Relaxed surfaces of Ir4Ge5 (P-4c2)

Miller indices refer to the conventional cell with roughly a = 5.6 Å, c = 18.4 Å. A slab's termination, or an adsorbate's site, needn't be the most stable one. Unless it was free, the lattice is the bulk crystal's, which may come from another functional.

A (112) slab with S added as an adsorbate (40 Ge, 32 Ir and 1 S atoms), relaxed in r2SCAN with the first 39 atoms held:
73
Lattice="7.9811 0 0 0 20.0244 0 0 0 21.8882" pbc="T T F"
Ge 5.935 8.325 6.043
Ge 3.849 1.61 6.512
Ir 3.9 7.163 6.474
Ge 0.034 14.276 6.464
Ge 1.554 7.48 6.59
Ir 5.915 3.049 6.682
Ge 6.107 0.244 6.784
Ir 2.077 13.08 6.821
Ge 4.432 13.369 6.976
Ir 7.88 9.153 7.124
Ir 3.905 19.169 7.163
Ge 7.413 5.043 7.303
Ge 4.522 5.016 7.38
Ge 1.522 19.24 7.433
Ir 1.995 5.222 7.526
Ir 6.067 15.048 7.559
Ge 1.412 10.981 7.78
Ge 4.503 16.88 7.829
Ge 6.432 11.013 7.891
Ir 3.936 11.13 7.929
Ir 0.011 1.009 8.002
Ge 1.483 2.926 8.346
Ir 5.986 6.974 8.272
Ir 1.995 16.986 8.272
Ge 7.403 16.924 8.406
Ge 4.304 8.679 8.455
Ir 3.991 2.948 8.698
Ir 0 12.961 8.698
Ge 1.847 14.549 8.758
Ge 6.498 2.676 8.922
Ge 3.991 0.464 9.166
Ir 1.995 9.006 9.155
Ir 5.986 19.018 9.155
Ge 7.667 8.271 9.394
Ge 2.144 6.406 9.57
Ir 0 5.241 9.694
Ir 3.991 15.253 9.694
Ge 6.134 14.088 9.818
Ge 3.677 12.222 9.994
Ge 0.091 19.983 10.167
Ir 6.032 11.557 10.285
Ir 2.129 1.609 10.352
Ge 2.645 17.613 10.396
Ge 5.828 5.926 10.594
Ir 3.909 7.666 10.733
Ir 7.965 17.57 10.726
Ge 3.587 3.629 11.042
Ge 0.344 11.81 10.962
Ir 6.062 3.418 11.092
Ir 2.083 13.637 11.119
Ge 5.547 17.514 11.098
Ge 0.637 3.556 11.398
Ir 7.927 9.355 11.461
Ge 2.419 9.543 11.512
Ir 4.029 19.401 11.451
Ge 5.406 9.553 11.594
Ir 2.1 5.453 11.821
Ge 5.625 1.15 11.864
Ir 6.035 15.244 11.885
Ge 0.582 15.516 12.001
Ge 3.511 15.409 12.132
Ir 7.975 1.304 12.202
Ir 3.906 11.382 12.274
Ge 0.418 7.091 12.377
Ir 6.048 7.427 12.514
Ir 2.039 17.469 12.676
Ge 2.413 0.891 12.76
Ge 0.141 18.988 12.804
Ge 4.005 6.291 12.926
Ge 5.602 12.993 12.86
Ir 7.945 13.358 12.881
Ge 1.98 12.225 13.365
S 3.407 18.942 13.763

A (112) slab with S added as an adsorbate (40 Ge, 32 Ir and 1 S atoms), relaxed in r2SCAN with the first 39 atoms held:
73
Lattice="7.9811 0 0 0 20.0244 0 0 0 21.8882" pbc="T T F"
Ge 5.935 8.325 6.043
Ge 3.849 1.61 6.512
Ir 3.9 7.163 6.474
Ge 0.034 14.276 6.464
Ge 1.554 7.48 6.59
Ir 5.915 3.049 6.682
Ge 6.107 0.244 6.784
Ir 2.077 13.08 6.821
Ge 4.432 13.369 6.976
Ir 7.88 9.153 7.124
Ir 3.905 19.169 7.163
Ge 7.413 5.043 7.303
Ge 4.522 5.016 7.38
Ge 1.522 19.24 7.433
Ir 1.995 5.222 7.526
Ir 6.067 15.048 7.559
Ge 1.412 10.981 7.78
Ge 4.503 16.88 7.829
Ge 6.432 11.013 7.891
Ir 3.936 11.13 7.929
Ir 0.011 1.009 8.002
Ge 1.483 2.926 8.346
Ir 5.986 6.974 8.272
Ir 1.995 16.986 8.272
Ge 7.403 16.924 8.406
Ge 4.304 8.679 8.455
Ir 3.991 2.948 8.698
Ir 0 12.961 8.698
Ge 1.847 14.549 8.758
Ge 6.498 2.676 8.922
Ge 3.991 0.464 9.166
Ir 1.995 9.006 9.155
Ir 5.986 19.018 9.155
Ge 7.667 8.271 9.394
Ge 2.144 6.406 9.57
Ir 0 5.241 9.694
Ir 3.991 15.253 9.694
Ge 6.134 14.088 9.818
Ge 3.677 12.222 9.994
Ge 0.013 19.984 10.187
Ir 2.081 1.544 10.306
Ir 6.018 11.555 10.295
Ge 2.241 18.007 10.357
Ge 5.818 5.912 10.584
Ir 3.904 7.661 10.735
Ge 5.291 17.352 10.789
Ir 7.814 17.538 10.843
Ge 3.534 3.599 11.029
Ge 0.33 11.782 10.955
Ir 6.015 3.405 11.088
Ir 2.041 13.604 11.086
Ge 0.593 3.542 11.409
Ir 7.918 9.342 11.466
Ge 2.411 9.525 11.515
Ir 3.887 19.446 11.531
Ge 5.401 9.544 11.602
Ir 2.083 5.433 11.816
Ge 5.575 1.139 11.908
Ir 6.008 15.245 11.882
Ge 3.49 15.286 12.098
Ge 0.539 15.494 12.068
Ir 7.946 1.283 12.208
Ir 3.889 11.373 12.271
Ge 0.405 7.074 12.379
Ir 6.037 7.406 12.51
Ge 2.403 1.011 12.692
Ir 2.054 17.384 12.671
Ge 0.179 18.977 12.844
Ge 3.992 6.27 12.914
Ge 5.59 12.984 12.865
Ir 7.933 13.32 12.885
Ge 1.941 12.15 13.372
S 4.094 17.984 13.387

A (112) slab (40 Ge and 32 Ir atoms), relaxed in r2SCAN with the first 39 atoms held:
72
Lattice="7.9811 0 0 0 20.0244 0 0 0 21.8882" pbc="T T F"
Ge 5.935 8.325 6.043
Ge 3.849 1.61 6.512
Ir 3.9 7.163 6.474
Ge 0.034 14.276 6.464
Ge 1.554 7.48 6.59
Ir 5.915 3.049 6.682
Ge 6.107 0.244 6.784
Ir 2.077 13.08 6.821
Ge 4.432 13.369 6.976
Ir 7.88 9.153 7.124
Ir 3.905 19.169 7.163
Ge 7.413 5.043 7.303
Ge 4.522 5.016 7.38
Ge 1.522 19.24 7.433
Ir 1.995 5.222 7.526
Ir 6.067 15.048 7.559
Ge 1.412 10.981 7.78
Ge 4.503 16.88 7.829
Ge 6.432 11.013 7.891
Ir 3.936 11.13 7.929
Ir 0.011 1.009 8.002
Ge 1.483 2.926 8.346
Ir 5.986 6.974 8.272
Ir 1.995 16.986 8.272
Ge 7.403 16.924 8.406
Ge 4.304 8.679 8.455
Ir 3.991 2.948 8.698
Ir 0 12.961 8.698
Ge 1.847 14.549 8.758
Ge 6.498 2.676 8.922
Ge 3.991 0.464 9.166
Ir 1.995 9.006 9.155
Ir 5.986 19.018 9.155
Ge 7.667 8.271 9.394
Ge 2.144 6.406 9.57
Ir 0 5.241 9.694
Ir 3.991 15.253 9.694
Ge 6.134 14.088 9.818
Ge 3.677 12.222 9.994
Ge 0.076 19.99 10.158
Ir 6.032 11.559 10.277
Ir 2.126 1.612 10.362
Ge 2.794 17.523 10.381
Ge 5.82 5.91 10.586
Ir 3.908 7.665 10.73
Ir 0.007 17.599 10.69
Ge 0.332 11.824 10.983
Ir 6.049 3.415 11.096
Ge 3.566 3.586 11.067
Ir 2.094 13.653 11.131
Ge 5.619 17.539 11.195
Ge 0.628 3.547 11.418
Ir 4.075 19.379 11.359
Ir 7.928 9.355 11.461
Ge 2.42 9.544 11.511
Ge 5.412 9.55 11.592
Ir 2.099 5.447 11.819
Ge 5.574 1.163 11.909
Ir 6.036 15.23 11.895
Ge 0.6 15.53 11.974
Ir 7.952 1.29 12.184
Ge 3.515 15.443 12.157
Ir 3.913 11.377 12.268
Ge 0.419 7.09 12.371
Ge 2.168 0.163 12.51
Ir 6.049 7.418 12.502
Ir 2.027 17.557 12.604
Ge 4.015 6.267 12.914
Ge 5.634 12.961 12.862
Ir 7.962 13.381 12.898
Ge 7.908 18.905 12.896
Ge 1.997 12.234 13.363

A (112) slab with O added as an adsorbate (40 Ge, 32 Ir and 1 O atoms), relaxed in HSE06+D4 with the first 39 atoms held:
73
Lattice="7.9811 0 0 0 20.0244 0 0 0 21.8882" pbc="T T F"
Ge 5.935 8.325 6.043
Ge 3.849 1.61 6.512
Ir 3.9 7.163 6.474
Ge 0.034 14.276 6.464
Ge 1.554 7.48 6.59
Ir 5.915 3.049 6.682
Ge 6.107 0.244 6.784
Ir 2.077 13.08 6.821
Ge 4.432 13.369 6.976
Ir 7.88 9.153 7.124
Ir 3.905 19.169 7.163
Ge 7.413 5.043 7.303
Ge 4.522 5.016 7.38
Ge 1.522 19.24 7.433
Ir 1.995 5.222 7.526
Ir 6.067 15.048 7.559
Ge 1.412 10.981 7.78
Ge 4.503 16.88 7.829
Ge 6.432 11.013 7.891
Ir 3.936 11.13 7.929
Ir 0.011 1.009 8.002
Ge 1.483 2.926 8.346
Ir 5.986 6.974 8.272
Ir 1.995 16.986 8.272
Ge 7.403 16.924 8.406
Ge 4.304 8.679 8.455
Ir 3.991 2.948 8.698
Ir 0 12.961 8.698
Ge 1.847 14.549 8.758
Ge 6.498 2.676 8.922
Ge 3.991 0.464 9.166
Ir 1.995 9.006 9.155
Ir 5.986 19.018 9.155
Ge 7.667 8.271 9.394
Ge 2.144 6.406 9.57
Ir 0 5.241 9.694
Ir 3.991 15.253 9.694
Ge 6.134 14.088 9.818
Ge 3.677 12.222 9.994
Ge 0.058 19.983 10.139
Ir 2.109 1.591 10.326
Ir 6.016 11.567 10.266
Ge 2.675 17.566 10.403
Ge 5.793 5.868 10.497
Ir 3.897 7.66 10.69
Ir 7.946 17.58 10.685
Ge 0.342 11.811 10.914
Ge 3.538 3.578 11.028
Ge 5.478 17.422 10.954
Ir 6.04 3.408 11.081
Ir 2.096 13.647 11.088
Ge 0.642 3.514 11.316
Ir 4.064 19.369 11.305
Ir 7.936 9.373 11.424
Ge 5.413 9.512 11.455
Ge 2.424 9.568 11.463
Ir 2.099 5.43 11.793
Ir 6.154 15.252 11.822
Ge 5.547 1.15 11.891
Ge 0.664 15.519 11.908
Ir 7.943 1.303 12.172
Ir 3.944 11.337 12.228
Ge 3.747 15.024 12.187
Ge 0.412 7.066 12.326
Ge 2.147 0.132 12.41
Ir 6.045 7.391 12.398
Ge 5.755 12.871 12.727
Ir 1.946 17.526 12.657
Ge 7.881 18.909 12.736
Ge 4.021 6.244 12.871
Ir 0.063 13.365 12.871
Ge 2.036 12.168 13.352
O 3.321 16.248 13.372

A (112) slab with S added as an adsorbate (40 Ge, 32 Ir and 1 S atoms), relaxed in HSE06+D4 with the first 39 atoms held:
73
Lattice="7.9811 0 0 0 20.0244 0 0 0 21.8882" pbc="T T F"
Ge 5.935 8.325 6.043
Ge 3.849 1.61 6.512
Ir 3.9 7.163 6.474
Ge 0.034 14.276 6.464
Ge 1.554 7.48 6.59
Ir 5.915 3.049 6.682
Ge 6.107 0.244 6.784
Ir 2.077 13.08 6.821
Ge 4.432 13.369 6.976
Ir 7.88 9.153 7.124
Ir 3.905 19.169 7.163
Ge 7.413 5.043 7.303
Ge 4.522 5.016 7.38
Ge 1.522 19.24 7.433
Ir 1.995 5.222 7.526
Ir 6.067 15.048 7.559
Ge 1.412 10.981 7.78
Ge 4.503 16.88 7.829
Ge 6.432 11.013 7.891
Ir 3.936 11.13 7.929
Ir 0.011 1.009 8.002
Ge 1.483 2.926 8.346
Ir 5.986 6.974 8.272
Ir 1.995 16.986 8.272
Ge 7.403 16.924 8.406
Ge 4.304 8.679 8.455
Ir 3.991 2.948 8.698
Ir 0 12.961 8.698
Ge 1.847 14.549 8.758
Ge 6.498 2.676 8.922
Ge 3.991 0.464 9.166
Ir 1.995 9.006 9.155
Ir 5.986 19.018 9.155
Ge 7.667 8.271 9.394
Ge 2.144 6.406 9.57
Ir 0 5.241 9.694
Ir 3.991 15.253 9.694
Ge 6.134 14.088 9.818
Ge 3.677 12.222 9.994
Ge 0.04 19.968 10.155
Ir 2.096 1.573 10.311
Ir 6.057 11.612 10.369
Ge 2.404 17.854 10.364
Ge 5.811 5.893 10.531
Ge 0.556 11.496 10.538
Ir 3.905 7.657 10.695
Ir 7.877 17.516 10.742
Ge 5.381 17.493 10.931
Ge 3.548 3.616 10.994
Ir 2.079 13.612 11.032
Ir 6.043 3.415 11.073
Ge 0.631 3.521 11.327
Ir 7.907 9.336 11.445
Ir 3.959 19.428 11.397
Ge 2.435 9.454 11.526
Ge 5.355 9.534 11.474
Ir 2.082 5.425 11.784
Ir 5.968 15.335 11.826
Ge 5.572 1.151 11.888
Ge 0.49 15.439 11.988
Ge 3.424 15.443 12.046
Ir 7.928 1.297 12.169
Ir 3.803 11.381 12.253
Ir 7.726 13.107 12.262
Ge 0.368 7.017 12.357
Ir 6.014 7.425 12.456
Ir 1.922 17.364 12.647
Ge 2.33 0.819 12.705
Ge 5.393 13.098 12.694
Ge 0.083 18.978 12.728
Ge 3.997 6.239 12.879
Ge 1.743 12.184 13.187
S 3.307 18.889 13.685

A (001) slab with Ge9Ir3 beyond the crystal's formula (34 Ge and 23 Ir atoms), relaxed in r2SCAN+rVV10:
57
Lattice="5.6246 0 0 0 5.6246 0 0 0 43.8336" pbc="T T F"
Ge 3.761 1.902 8.005
Ge 1.863 3.722 8.005
Ge 1.638 0.866 9.132
Ge 3.987 4.759 9.132
Ir 0 2.812 9.328
Ir 2.812 2.812 10.517
Ge 4.786 1.476 11.128
Ge 0.838 4.148 11.128
Ir 2.812 0 11.31
Ge 1.895 1.741 12.736
Ge 3.73 3.883 12.736
Ir 0 0 12.836
Ir 0 2.812 13.957
Ge 4.435 0.842 14.787
Ir 2.812 2.812 14.789
Ge 1.19 4.783 14.787
Ir 2.812 0 16.341
Ge 1.157 1.963 16.324
Ge 4.468 3.662 16.324
Ir 0 0 17.205
Ir 0 2.812 18.338
Ge 3.729 1.087 18.36
Ge 1.896 4.537 18.36
Ir 2.812 2.812 19.834
Ge 0.82 1.311 20.026
Ge 4.804 4.314 20.026
Ir 2.812 0 20.551
Ir 0 0 21.917
Ge 3.812 1.813 21.917
Ge 1.813 3.812 21.917
Ir 0 2.812 23.282
Ge 1.311 0.82 23.808
Ge 4.314 4.804 23.808
Ir 2.812 2.812 23.999
Ir 2.812 0 25.496
Ge 4.537 1.896 25.473
Ge 1.087 3.729 25.473
Ir 0 0 26.629
Ge 1.963 1.157 27.509
Ir 0 2.812 27.492
Ge 3.662 4.468 27.509
Ge 4.783 1.19 29.047
Ir 2.812 2.812 29.045
Ge 0.842 4.435 29.047
Ir 2.812 0 29.877
Ir 0 0 30.998
Ge 1.741 1.895 31.098
Ge 3.883 3.73 31.098
Ir 0 2.812 32.524
Ge 4.148 0.838 32.706
Ge 1.476 4.786 32.706
Ir 2.812 2.812 33.317
Ir 2.812 0 34.505
Ge 0.866 1.638 34.701
Ge 4.759 3.987 34.701
Ge 3.722 1.863 35.828
Ge 1.902 3.761 35.828

A (001) slab with Ge6Ir beyond the crystal's formula (26 Ge and 17 Ir atoms), relaxed in r2SCAN+rVV10:
43
Lattice="5.6246 0 0 0 5.6246 0 0 0 36.4978" pbc="T T F"
Ge 0.939 1.853 7.878
Ge 4.686 3.772 7.878
Ge 3.669 1.604 9.02
Ge 1.956 4.021 9.02
Ir 0 0 9.201
Ir 0 2.812 10.309
Ge 1.225 0.843 11.107
Ir 2.812 2.812 11.147
Ge 4.399 4.781 11.107
Ge 4.49 1.954 12.633
Ge 1.135 3.67 12.633
Ir 2.812 0 12.696
Ir 0 0 13.578
Ge 1.902 1.097 14.693
Ir 0 2.812 14.675
Ge 3.722 4.527 14.693
Ir 2.812 2.812 16.169
Ge 4.803 1.291 16.339
Ge 0.822 4.333 16.339
Ir 2.812 0 16.894
Ir 0 0 18.249
Ge 1.812 1.812 18.249
Ge 3.812 3.812 18.249
Ir 0 2.812 19.604
Ge 4.333 0.822 20.159
Ge 1.291 4.803 20.159
Ir 2.812 2.812 20.329
Ir 2.812 0 21.823
Ge 1.097 1.902 21.805
Ge 4.527 3.722 21.805
Ir 0 0 22.919
Ir 0 2.812 23.801
Ge 3.67 1.135 23.865
Ge 1.954 4.49 23.865
Ge 0.843 1.225 25.39
Ir 2.812 2.812 25.351
Ge 4.781 4.399 25.39
Ir 2.812 0 26.189
Ir 0 0 27.297
Ge 4.021 1.956 27.478
Ge 1.604 3.669 27.478
Ge 1.853 0.939 28.62
Ge 3.772 4.686 28.62

A (001) slab with Ge8Ir3 beyond the crystal's formula (28 Ge and 19 Ir atoms), relaxed in r2SCAN+rVV10:
47
Lattice="5.6246 0 0 0 5.6246 0 0 0 37.9458" pbc="T T F"
Ge 4.661 0.937 7.523
Ge 0.963 4.688 7.523
Ge 1.245 1.956 8.739
Ge 4.38 3.669 8.739
Ir 2.812 0 8.837
Ir 0 0 9.877
Ge 3.686 1.132 10.839
Ir 0 2.812 10.807
Ge 1.938 4.493 10.839
Ir 2.812 2.812 12.328
Ge 0.815 1.245 12.425
Ge 4.81 4.379 12.425
Ir 2.812 0 13.054
Ir 0 0 14.385
Ge 3.82 1.814 14.397
Ge 1.805 3.81 14.397
Ir 0 2.812 15.748
Ge 1.272 0.819 16.309
Ge 4.352 4.806 16.309
Ir 2.812 2.812 16.484
Ir 2.812 0 17.951
Ge 4.52 1.92 17.96
Ge 1.105 3.705 17.96
Ir 0 0 18.973
Ge 1.92 1.105 19.986
Ir 0 2.812 19.995
Ge 3.705 4.52 19.986
Ir 2.812 2.812 21.462
Ge 4.806 1.272 21.637
Ge 0.819 4.352 21.637
Ir 2.812 0 22.198
Ge 1.814 1.805 23.549
Ge 3.81 3.82 23.549
Ir 0 0 23.561
Ir 0 2.812 24.892
Ge 4.379 0.815 25.52
Ge 1.245 4.81 25.52
Ir 2.812 2.812 25.618
Ir 2.812 0 27.139
Ge 1.132 1.938 27.106
Ge 4.493 3.686 27.106
Ir 0 0 28.069
Ir 0 2.812 29.109
Ge 3.669 1.245 29.207
Ge 1.956 4.38 29.207
Ge 0.937 0.963 30.423
Ge 4.688 4.661 30.423

A (001) slab with Ge5Ir beyond the crystal's formula (30 Ge and 21 Ir atoms), relaxed in r2SCAN+rVV10:
51
Lattice="5.6246 0 0 0 5.6246 0 0 0 39.7706" pbc="T T F"
Ge 1.354 1.276 7.493
Ge 4.271 4.348 7.493
Ir 2.812 2.812 8.702
Ge 4.831 1.418 8.826
Ge 0.793 4.207 8.826
Ir 2.812 0 9.194
Ge 1.834 1.748 10.744
Ge 3.791 3.877 10.744
Ir 0 0 10.773
Ir 0 2.812 12.076
Ge 4.373 0.822 12.675
Ge 1.252 4.803 12.675
Ir 2.812 2.812 12.79
Ir 2.812 0 14.297
Ge 1.109 1.923 14.284
Ge 4.516 3.701 14.284
Ir 0 0 15.304
Ge 3.703 1.107 16.323
Ir 0 2.812 16.318
Ge 1.922 4.517 16.323
Ir 2.812 2.812 17.801
Ge 0.82 1.265 17.955
Ge 4.804 4.359 17.955
Ir 2.812 0 18.541
Ir 0 0 19.885
Ge 3.812 1.813 19.885
Ge 1.813 3.812 19.885
Ir 0 2.812 21.229
Ge 1.265 0.82 21.816
Ge 4.359 4.804 21.816
Ir 2.812 2.812 21.97
Ge 4.517 1.922 23.448
Ge 1.107 3.703 23.448
Ir 2.812 0 23.453
Ir 0 0 24.466
Ge 1.923 1.109 25.487
Ir 0 2.812 25.474
Ge 3.701 4.516 25.487
Ir 2.812 2.812 26.981
Ge 4.803 1.252 27.096
Ge 0.822 4.373 27.096
Ir 2.812 0 27.695
Ir 0 0 28.998
Ge 1.748 1.834 29.026
Ge 3.877 3.791 29.026
Ir 0 2.812 30.576
Ge 4.207 0.793 30.944
Ge 1.418 4.831 30.944
Ir 2.812 2.812 31.069
Ge 1.276 1.354 32.277
Ge 4.348 4.271 32.277

A (001) slab with Ge10Ir2 beyond the crystal's formula (50 Ge and 34 Ir atoms), relaxed in r2SCAN+rVV10:
84
Lattice="7.9544 0 0 0 7.9544 0 0 0 36.4978" pbc="T T F"
Ge 2.246 3.048 7.72
Ge 2.108 0.428 8.046
Ge 5.829 7.71 8.117
Ge 7.918 2.514 8.955
Ge 0.078 5.403 8.996
Ge 3.785 6.449 8.96
Ge 4.27 1.621 9.139
Ir 3.916 4.074 9.231
Ir 0.01 7.925 9.222
Ir 5.972 5.984 10.33
Ir 1.997 1.967 10.399
Ge 5.501 3.656 10.962
Ge 2.455 4.301 11.031
Ir 3.998 0.017 11.109
Ir 7.946 3.973 11.15
Ge 1.463 7.68 11.148
Ge 6.561 0.224 11.192
Ge 3.431 1.842 12.63
Ge 0.6 2.194 12.645
Ge 7.365 5.75 12.647
Ge 4.543 6.117 12.608
Ir 5.961 2.011 12.67
Ir 1.997 5.954 12.701
Ir 0.005 7.953 13.541
Ir 3.981 3.989 13.732
Ge 5.846 0.565 14.685
Ir 1.993 1.982 14.675
Ge 6.138 3.391 14.685
Ge 1.822 4.561 14.7
Ir 5.968 5.976 14.672
Ge 2.115 7.395 14.701
Ir 7.953 3.977 16.176
Ir 3.985 7.953 16.16
Ge 3.7 2.52 16.281
Ge 4.252 5.422 16.265
Ge 0.37 1.513 16.378
Ge 7.584 6.439 16.382
Ir 5.986 1.971 16.897
Ir 1.973 5.983 16.903
Ir 0.005 0 18.249
Ge 2.586 0 18.249
Ge 5.381 0 18.249
Ge 1.431 3.977 18.249
Ir 3.978 3.977 18.249
Ge 6.52 3.977 18.249
Ir 1.973 1.971 19.594
Ir 5.986 5.983 19.6
Ge 7.584 1.516 20.116
Ge 0.37 6.441 20.12
Ge 4.252 2.532 20.233
Ge 3.7 5.435 20.217
Ir 3.985 0.002 20.338
Ir 7.953 3.978 20.321
Ge 2.115 0.559 21.797
Ir 5.968 1.978 21.826
Ge 1.822 3.393 21.798
Ge 6.138 4.563 21.812
Ir 1.993 5.972 21.823
Ge 5.846 7.389 21.813
Ir 3.981 3.966 22.766
Ir 0.005 0.001 22.957
Ir 1.997 2 23.796
Ir 5.961 5.943 23.827
Ge 4.543 1.837 23.889
Ge 7.365 2.204 23.85
Ge 0.6 5.761 23.852
Ge 3.431 6.113 23.868
Ge 1.463 0.275 25.349
Ir 7.946 3.981 25.348
Ge 6.561 7.731 25.306
Ir 3.998 7.938 25.389
Ge 2.455 3.654 25.467
Ge 5.501 4.298 25.536
Ir 1.997 5.987 26.099
Ir 5.972 1.97 26.167
Ir 0.01 0.029 27.276
Ir 3.916 3.881 27.266
Ge 4.27 6.333 27.359
Ge 3.785 1.505 27.538
Ge 0.078 2.552 27.502
Ge 7.918 5.44 27.543
Ge 5.829 0.244 28.381
Ge 2.108 7.527 28.451
Ge 2.246 4.906 28.777

A (001) slab with Ge7 beyond the crystal's formula (62 Ge and 44 Ir atoms), relaxed in r2SCAN+rVV10:
106
Lattice="7.9544 0 0 0 7.9544 0 0 0 43.8336" pbc="T T F"
Ge 3.488 6.087 8.75
Ge 5.909 0.613 9.096
Ge 6.032 3.459 9.093
Ge 2.103 4.039 9.435
Ge 1.806 7.863 9.403
Ir 5.865 5.897 9.503
Ir 4.016 0.014 10.632
Ir 7.931 4.016 10.618
Ge 0.451 1.62 10.847
Ge 3.617 2.461 10.773
Ge 7.752 6.512 10.797
Ir 5.983 1.983 11.343
Ir 2.12 5.943 11.315
Ge 4.662 5.727 11.489
Ge 2.584 0 12.73
Ge 1.45 3.999 12.707
Ir 0.038 0.029 12.767
Ge 5.44 0.134 12.804
Ge 6.581 3.864 12.761
Ir 3.964 3.904 12.868
Ir 5.972 5.953 14.023
Ir 1.99 1.981 14.102
Ge 0.376 6.423 14.577
Ge 7.666 1.446 14.72
Ge 4.272 2.485 14.768
Ir 0.013 3.975 14.815
Ge 3.729 5.373 14.798
Ir 3.985 7.928 14.829
Ge 2.13 0.554 16.311
Ir 5.986 1.98 16.344
Ge 1.821 3.38 16.319
Ge 6.178 4.551 16.329
Ir 1.98 5.971 16.318
Ge 5.837 7.37 16.3
Ir 3.987 3.982 17.251
Ir 7.95 0 17.395
Ge 0.599 5.799 18.349
Ir 5.971 5.96 18.346
Ge 4.552 1.858 18.359
Ir 2.002 1.987 18.352
Ge 7.379 2.155 18.363
Ge 3.417 6.1 18.351
Ir 0.012 3.977 19.838
Ir 3.987 7.953 19.824
Ge 6.512 7.671 19.945
Ge 1.469 0.289 19.962
Ge 2.488 3.627 20.028
Ge 5.491 4.329 20.033
Ir 5.963 2.001 20.573
Ir 2.01 5.954 20.567
Ir 0.006 0 21.917
Ge 3.987 1.4 21.919
Ge 0.009 2.551 21.919
Ir 3.988 3.977 21.917
Ge 0.009 5.403 21.915
Ge 3.987 6.554 21.915
Ir 2.01 2.001 23.267
Ir 5.963 5.953 23.261
Ge 5.491 3.625 23.801
Ge 2.488 4.327 23.805
Ge 6.512 0.283 23.889
Ge 1.469 7.666 23.871
Ir 3.987 0.001 24.009
Ir 0.012 3.977 23.995
Ge 3.417 1.855 25.483
Ir 5.971 1.994 25.487
Ge 0.599 2.156 25.484
Ge 7.379 5.8 25.471
Ir 2.002 5.967 25.482
Ge 4.552 6.096 25.475
Ir 7.95 0 26.438
Ir 3.987 3.972 26.582
Ge 5.837 0.584 27.534
Ir 1.98 1.984 27.516
Ge 6.178 3.404 27.504
Ge 1.821 4.574 27.514
Ir 5.986 5.975 27.489
Ge 2.13 7.4 27.523
Ir 3.985 0.026 29.005
Ge 3.729 2.582 29.035
Ir 0.013 3.979 29.018
Ge 4.272 5.469 29.066
Ge 7.666 6.508 29.113
Ge 0.376 1.532 29.257
Ir 1.99 5.973 29.732
Ir 5.972 2.001 29.81
Ir 3.964 4.051 30.966
Ge 5.44 7.821 31.03
Ge 2.584 0 31.104
Ge 1.45 3.955 31.127
Ge 6.581 4.09 31.073
Ir 0.038 7.926 31.066
Ge 4.662 2.228 32.344
Ir 2.12 2.011 32.519
Ir 5.983 5.971 32.49
Ge 7.752 1.442 33.037
Ge 0.451 6.334 32.987
Ge 3.617 5.493 33.061
Ir 7.931 3.939 33.215
Ir 4.016 7.94 33.202
Ir 5.865 2.058 34.331
Ge 1.806 0.092 34.431
Ge 2.103 3.915 34.398
Ge 6.032 4.496 34.741
Ge 5.909 7.341 34.738
Ge 3.488 1.868 35.084

A (001) slab with Ge8Ir2 beyond the crystal's formula (48 Ge and 34 Ir atoms), relaxed in r2SCAN+rVV10:
82
Lattice="7.9544 0 0 0 7.9544 0 0 0 36.4978" pbc="T T F"
Ge 6.234 4.207 8.199
Ge 5.698 7.724 8.199
Ge 4.061 1.527 9.046
Ge 7.871 2.45 9.046
Ge 0.175 5.614 9.005
Ge 3.802 6.317 9.005
Ir 7.868 0.1 9.268
Ir 4.064 3.877 9.268
Ir 1.989 1.989 10.375
Ir 5.966 5.966 10.438
Ge 2.434 4.312 10.97
Ge 1.543 7.619 10.97
Ir 7.925 3.994 11.073
Ir 4.007 7.938 11.073
Ge 6.557 0.239 11.22
Ge 5.374 3.738 11.22
Ge 3.394 1.8 12.598
Ge 0.583 2.178 12.598
Ir 5.966 1.989 12.731
Ge 7.411 5.778 12.664
Ir 1.989 5.966 12.662
Ge 4.521 6.154 12.664
Ir 7.949 0.021 13.652
Ir 3.983 3.956 13.652
Ir 1.989 1.989 14.649
Ge 5.815 0.572 14.715
Ge 6.117 3.406 14.715
Ge 1.843 4.549 14.68
Ir 5.966 5.966 14.671
Ge 2.134 7.382 14.68
Ir 3.967 0.004 16.172
Ir 0.01 3.973 16.172
Ge 0.313 1.467 16.299
Ge 3.664 2.511 16.299
Ge 4.303 5.466 16.333
Ge 7.629 6.466 16.333
Ir 5.966 1.989 16.917
Ir 1.989 5.966 16.89
Ge 2.55 0 18.249
Ge 5.382 0 18.249
Ir 7.953 0 18.249
Ge 1.427 3.977 18.249
Ir 3.979 3.977 18.249
Ge 6.549 3.977 18.249
Ir 1.989 1.989 19.608
Ir 5.966 5.966 19.581
Ge 7.629 1.488 20.165
Ge 4.303 2.489 20.165
Ge 3.664 5.444 20.199
Ge 0.313 6.488 20.199
Ir 0.01 3.981 20.326
Ir 3.967 7.951 20.326
Ge 2.134 0.572 21.817
Ir 5.966 1.989 21.827
Ge 1.843 3.405 21.817
Ge 6.117 4.549 21.782
Ir 1.989 5.966 21.848
Ge 5.815 7.383 21.782
Ir 3.983 3.998 22.846
Ir 7.949 7.933 22.846
Ge 4.521 1.8 23.834
Ir 1.989 1.989 23.836
Ge 7.411 2.177 23.834
Ir 5.966 5.966 23.767
Ge 0.583 5.777 23.9
Ge 3.394 6.155 23.9
Ge 5.374 4.216 25.277
Ge 6.557 7.715 25.277
Ir 4.007 0.016 25.425
Ir 7.925 3.961 25.425
Ge 1.543 0.335 25.527
Ge 2.434 3.642 25.527
Ir 5.966 1.989 26.059
Ir 1.989 5.966 26.122
Ir 4.064 4.077 27.23
Ir 7.868 7.855 27.23
Ge 3.802 1.637 27.492
Ge 0.175 2.34 27.492
Ge 7.871 5.504 27.452
Ge 4.061 6.427 27.452
Ge 5.698 0.23 28.299
Ge 6.234 3.747 28.299
